Relaxed surfaces of N2OSc3 (C2/m)

Miller indices refer to the conventional cell with roughly a = 5.5 Å, b = 9.5 Å, c = 5.5 Å, beta = 109.4°. A slab's termination, or an adsorbate's site, needn't be the most stable one. Unless it was free, the lattice is the bulk crystal's, which may come from another functional.

A (131) slab with Sc15O5 beyond the crystal's formula (14 N, 12 O and 36 Sc atoms), relaxed in r2SCAN:
62
Lattice="7.0785 0 0 -2.8323 8.4932 0 0 0 26.1621" pbc="T T F"
O 4.247 1.441 7.423
Sc 6.262 2.173 7.395
O 5.642 4.213 7.421
Sc 2.119 0.789 7.528
Sc 0.656 4.888 7.547
Sc 4.965 6.305 7.502
Sc 2.097 7.868 7.545
Sc 3.582 3.505 7.556
N 2.094 0.727 9.715
Sc 4.176 1.41 9.723
Sc 1.473 2.823 9.733
N 3.544 3.537 9.719
Sc 5.627 4.295 9.715
O 0.712 4.931 9.732
Sc 2.857 5.646 9.749
N 4.946 6.366 9.693
Sc -0.034 7.098 9.722
O 2.137 7.796 9.731
Sc -2.78 8.445 9.701
Sc 3.567 3.546 11.905
Sc 4.96 6.346 11.907
O 7.072 0.007 11.957
Sc 2.164 0.683 11.961
N 4.257 1.412 11.962
O 1.407 2.829 11.962
N -1.402 4.236 11.973
Sc 0.702 4.992 11.98
N 2.832 5.663 11.957
N -0.004 7.079 11.955
Sc 2.096 7.774 11.987
Sc 6.328 2.125 12.055
Sc -1.379 4.247 14.107
N 2.117 0.708 14.205
Sc 4.247 1.38 14.182
N 6.351 2.136 14.189
O 3.542 3.543 14.2
N 0.692 4.959 14.2
Sc 2.785 5.688 14.201
O 4.955 6.364 14.205
Sc 0.021 7.091 14.175
N 2.121 7.785 14.207
Sc 7.067 0.025 14.255
Sc 1.382 2.826 14.257
Sc 2.092 0.725 16.413
O 4.237 1.44 16.43
Sc -0.679 2.076 16.447
N 1.404 2.834 16.443
Sc 3.476 3.549 16.43
Sc 0.773 4.961 16.439
N 2.855 5.645 16.447
O -0.02 7.069 16.431
Sc 2.151 7.767 16.44
N 0.003 0.005 16.469
Sc 4.897 6.42 16.461
Sc 4.293 1.483 18.615
Sc 1.367 2.867 18.606
Sc 2.83 5.582 18.634
Sc 0.019 6.997 18.617
Sc -0.016 0.066 18.66
O -0.693 2.159 18.741
O 0.702 4.93 18.739
Sc -1.313 4.198 18.767

A (131) slab with Sc12O4 beyond the crystal's formula (16 N, 12 O and 36 Sc atoms), relaxed in r2SCAN:
64
Lattice="7.0785 0 0 -2.8323 8.4932 0 0 0 26.1621" pbc="T T F"
Sc 2.194 0.732 7.506
O 4.272 1.435 7.491
O 5.667 4.22 7.494
Sc 0.655 4.943 7.496
Sc 4.96 6.315 7.527
Sc 2.09 7.827 7.512
Sc 6.323 2.151 7.569
Sc 3.588 3.511 7.553
Sc 0.038 0.008 9.723
N 2.126 0.708 9.709
N -0.703 2.121 9.705
Sc 1.427 2.798 9.747
N 3.529 3.543 9.713
Sc 5.639 4.242 9.747
O 0.705 4.949 9.739
N 4.949 6.37 9.701
O 2.125 7.791 9.737
Sc 4.23 1.439 9.755
Sc 2.854 5.649 9.757
Sc -0.036 7.096 9.763
Sc 3.569 3.558 11.92
Sc 4.96 6.332 11.922
Sc 2.168 0.688 11.962
N 4.244 1.417 11.969
Sc 6.316 2.148 11.952
O 1.414 2.833 11.965
N 5.66 4.25 11.976
Sc 0.692 4.987 11.999
N 2.827 5.663 11.958
N -0.005 7.077 11.962
Sc 2.099 7.773 11.99
O 4.246 8.491 11.96
Sc -0.011 0.04 14.24
N 2.122 0.708 14.204
Sc 4.257 1.385 14.163
N 6.367 2.122 14.186
Sc 1.38 2.814 14.242
O 3.535 3.539 14.197
Sc -1.367 4.223 14.21
N 0.705 4.955 14.193
Sc 2.781 5.684 14.2
O 4.949 6.374 14.202
Sc 0.018 7.092 14.173
N 2.122 7.788 14.2
Sc 2.095 0.723 16.405
O 4.244 1.422 16.423
Sc -0.69 2.129 16.415
N 1.42 2.828 16.449
Sc 3.522 3.573 16.415
Sc 0.719 4.932 16.407
Sc 4.91 6.364 16.439
O -0.008 7.074 16.425
Sc 2.153 7.769 16.399
N 0 0.001 16.461
N 5.652 4.25 16.457
N 2.823 5.664 16.453
Sc -0.011 0.056 18.635
Sc 1.361 2.86 18.609
Sc -1.374 4.221 18.593
Sc 0.027 7.037 18.65
Sc 4.294 1.429 18.666
O 6.36 2.152 18.668
O 0.677 4.937 18.671
Sc 2.755 5.639 18.656

A (131) slab with Sc18O6 beyond the crystal's formula (12 N, 12 O and 36 Sc atoms), relaxed in r2SCAN:
60
Lattice="7.0785 0 0 -2.8323 8.4932 0 0 0 26.1621" pbc="T T F"
Sc 2.182 0.842 7.313
O 4.227 1.453 7.31
Sc 6.262 2.137 7.434
O 5.655 4.222 7.428
Sc 0.627 4.891 7.486
Sc -2.061 6.377 7.527
Sc 3.587 3.518 7.572
Sc 2.048 7.851 7.562
Sc 4.245 8.445 9.635
Sc 4.195 1.413 9.684
Sc 1.466 2.883 9.708
N 3.537 3.534 9.711
Sc 5.617 4.293 9.711
O 0.699 4.926 9.743
Sc 2.858 5.659 9.709
N -2.107 6.39 9.686
Sc -0.008 7.034 9.719
O 2.096 7.782 9.738
Sc 3.568 3.535 11.891
Sc -2.115 6.361 11.895
O -0.002 0.013 11.953
N 4.247 1.41 11.951
Sc 6.33 2.12 12.047
O 1.408 2.821 11.958
N -1.408 4.235 11.966
Sc 0.692 4.985 11.967
N 2.829 5.666 11.953
N -0.01 7.091 11.951
Sc 2.091 7.787 11.971
Sc 2.148 0.693 12.073
Sc -1.382 4.252 14.115
Sc 2.801 5.678 14.089
N 2.12 0.705 14.21
Sc 4.257 1.386 14.196
N 6.357 2.136 14.196
O 3.541 3.55 14.204
N 0.702 4.962 14.211
O 4.951 6.359 14.209
Sc 0.026 7.077 14.191
N 2.127 7.774 14.211
Sc 7.064 0.011 14.268
Sc 1.381 2.836 14.271
O 4.25 1.446 16.419
O 0.021 7.082 16.424
Sc 2.124 7.83 16.443
Sc 2.091 0.713 16.453
Sc -0.669 2.079 16.451
N 1.412 2.837 16.451
Sc 3.483 3.488 16.454
Sc 0.754 4.958 16.479
Sc -2.128 6.419 16.527
N 4.223 8.474 16.476
Sc 1.362 2.853 18.591
Sc 0.069 7.013 18.6
Sc 4.178 8.488 18.635
Sc 4.322 1.481 18.676
O -0.706 2.149 18.734
Sc -1.313 4.234 18.728
Sc 2.767 5.529 18.849
O 0.722 4.919 18.852

A (131) slab (20 N, 10 O and 30 Sc atoms), relaxed in r2SCAN:
60
Lattice="7.0785 0 0 -2.8323 8.4932 0 0 0 23.9237" pbc="T T F"
N 7.06 0.005 7.506
O 4.256 1.424 7.501
N 1.411 2.846 7.498
O 5.662 4.232 7.502
N 2.814 5.66 7.501
N 0.019 7.069 7.494
Sc 2.1 0.687 7.564
Sc -0.658 2.097 7.585
Sc 3.476 3.568 7.58
Sc 0.739 4.98 7.552
Sc -2.133 6.407 7.572
Sc 2.132 7.736 7.551
Sc 0.029 0.014 9.728
N 2.124 0.707 9.702
N -0.705 2.122 9.695
Sc 1.423 2.793 9.726
N 3.529 3.541 9.697
O 0.706 4.959 9.686
N 4.952 6.372 9.702
Sc -0.05 7.101 9.747
O 2.122 7.782 9.686
Sc 4.235 1.449 9.772
Sc 5.634 4.233 9.766
Sc 2.877 5.645 9.762
Sc 3.564 3.556 11.933
Sc 4.964 6.334 11.932
O -0.002 0.005 11.963
Sc 2.17 0.684 11.968
N 4.245 1.416 11.962
Sc 6.319 2.148 11.956
O 1.413 2.827 11.961
N -1.415 4.246 11.967
Sc 0.693 4.992 11.992
N 2.828 5.663 11.962
N -0.007 7.08 11.957
Sc 2.093 7.769 11.991
Sc -0.012 0.039 14.198
N 2.116 0.71 14.229
Sc 4.254 1.384 14.151
N 6.365 2.125 14.221
Sc 1.382 2.818 14.195
O 3.535 3.544 14.237
Sc -1.372 4.224 14.177
N 0.704 4.954 14.222
Sc 2.78 5.681 14.161
O 4.951 6.367 14.238
Sc 0.023 7.093 14.157
N 2.128 7.785 14.227
Sc 2.069 0.735 16.339
Sc 2.181 7.758 16.344
O 4.233 1.408 16.423
Sc -0.69 2.145 16.36
N 1.429 2.827 16.418
Sc 3.525 3.589 16.373
N 5.638 4.256 16.43
Sc 0.711 4.918 16.352
N 2.843 5.666 16.423
Sc 4.918 6.345 16.372
O -0.005 7.093 16.422
N 4.246 8.48 16.426

A (131) slab with Sc3O beyond the crystal's formula (18 N, 10 O and 30 Sc atoms), relaxed in r2SCAN:
58
Lattice="7.0785 0 0 -2.8323 8.4932 0 0 0 23.9237" pbc="T T F"
Sc 2.064 0.789 7.53
O 4.251 1.408 7.5
N 1.412 2.843 7.495
O -1.409 4.245 7.503
Sc 0.775 4.881 7.516
N 2.816 5.672 7.5
Sc 4.868 6.36 7.542
Sc 2.212 7.789 7.515
N 4.227 8.49 7.495
Sc -0.69 2.111 7.595
Sc 3.511 3.558 7.593
Sc 0.038 0.01 9.716
N 2.13 0.704 9.701
N -0.707 2.121 9.701
Sc 1.422 2.801 9.733
N 3.53 3.541 9.706
O 0.705 4.955 9.693
N -2.122 6.373 9.697
O 2.122 7.785 9.689
Sc 4.228 1.444 9.768
Sc 5.64 4.243 9.765
Sc 2.864 5.647 9.753
Sc -0.045 7.1 9.797
Sc 3.555 3.557 11.932
Sc 4.953 6.338 11.933
O 0 0.006 11.953
Sc 2.166 0.693 11.969
N 4.245 1.416 11.962
Sc 6.323 2.14 11.955
O 1.41 2.826 11.971
N -1.414 4.245 11.968
Sc 0.704 4.988 11.991
N 2.828 5.663 11.962
N -0.008 7.081 11.956
Sc 2.102 7.769 11.991
Sc -1.377 4.225 14.126
Sc -0.011 0.032 14.191
N 2.117 0.711 14.223
Sc 4.261 1.389 14.156
N 6.36 2.128 14.223
Sc 1.373 2.823 14.208
O 3.535 3.541 14.234
N 0.7 4.953 14.226
Sc 2.793 5.679 14.17
O 4.952 6.37 14.231
Sc 0.017 7.083 14.159
N 2.127 7.784 14.218
Sc 2.101 0.721 16.329
Sc 2.146 7.767 16.331
O 4.238 1.424 16.423
Sc -0.653 2.044 16.394
N 1.43 2.835 16.429
Sc 3.445 3.536 16.409
Sc 0.789 4.965 16.382
N 2.841 5.654 16.424
Sc 4.882 6.445 16.408
O -0.012 7.081 16.421
N 4.245 8.483 16.429

A (131) slab with Sc6O2 beyond the crystal's formula (16 N, 10 O and 30 Sc atoms), relaxed in r2SCAN:
56
Lattice="7.0785 0 0 -2.8323 8.4932 0 0 0 23.9237" pbc="T T F"
Sc 2.042 0.783 7.534
O 4.248 1.413 7.495
N 1.423 2.85 7.495
O -1.403 4.25 7.492
Sc 0.691 4.849 7.5
Sc 4.936 6.405 7.523
Sc 2.175 7.88 7.498
N 4.219 8.481 7.495
Sc -0.674 2.113 7.602
Sc 3.539 3.469 7.567
Sc 0.034 0.007 9.714
N 2.129 0.704 9.702
N -0.708 2.123 9.708
Sc 1.422 2.805 9.727
N 3.528 3.543 9.698
O 0.706 4.952 9.704
N 4.952 6.372 9.688
O 2.123 7.79 9.702
Sc 4.233 1.441 9.778
Sc 5.635 4.248 9.763
Sc 2.853 5.651 9.795
Sc -0.033 7.095 9.788
Sc 3.561 3.55 11.931
Sc -2.112 6.339 11.935
O 0 0.007 11.953
Sc 2.164 0.688 11.968
N 4.245 1.416 11.962
Sc 6.325 2.144 11.956
O 1.41 2.826 11.971
N 5.66 4.246 11.968
Sc 0.69 4.986 11.988
N 2.828 5.663 11.962
N -0.004 7.08 11.956
Sc 2.095 7.776 11.992
Sc 4.256 1.391 14.146
Sc -1.389 4.23 14.136
Sc 2.804 5.674 14.129
Sc 7.068 0.027 14.197
N 2.119 0.709 14.216
N 6.361 2.128 14.221
Sc 1.377 2.825 14.21
O 3.534 3.536 14.222
N 0.705 4.954 14.236
O 4.951 6.373 14.22
Sc 0.021 7.078 14.16
N 2.129 7.783 14.226
Sc 2.084 0.72 16.321
O 4.241 1.419 16.429
Sc -0.631 2.05 16.39
N 1.438 2.845 16.428
Sc 3.482 3.445 16.425
Sc 0.72 4.921 16.401
Sc -2.113 6.476 16.424
O -0.019 7.076 16.432
Sc 2.118 7.857 16.357
N 4.234 8.476 16.429
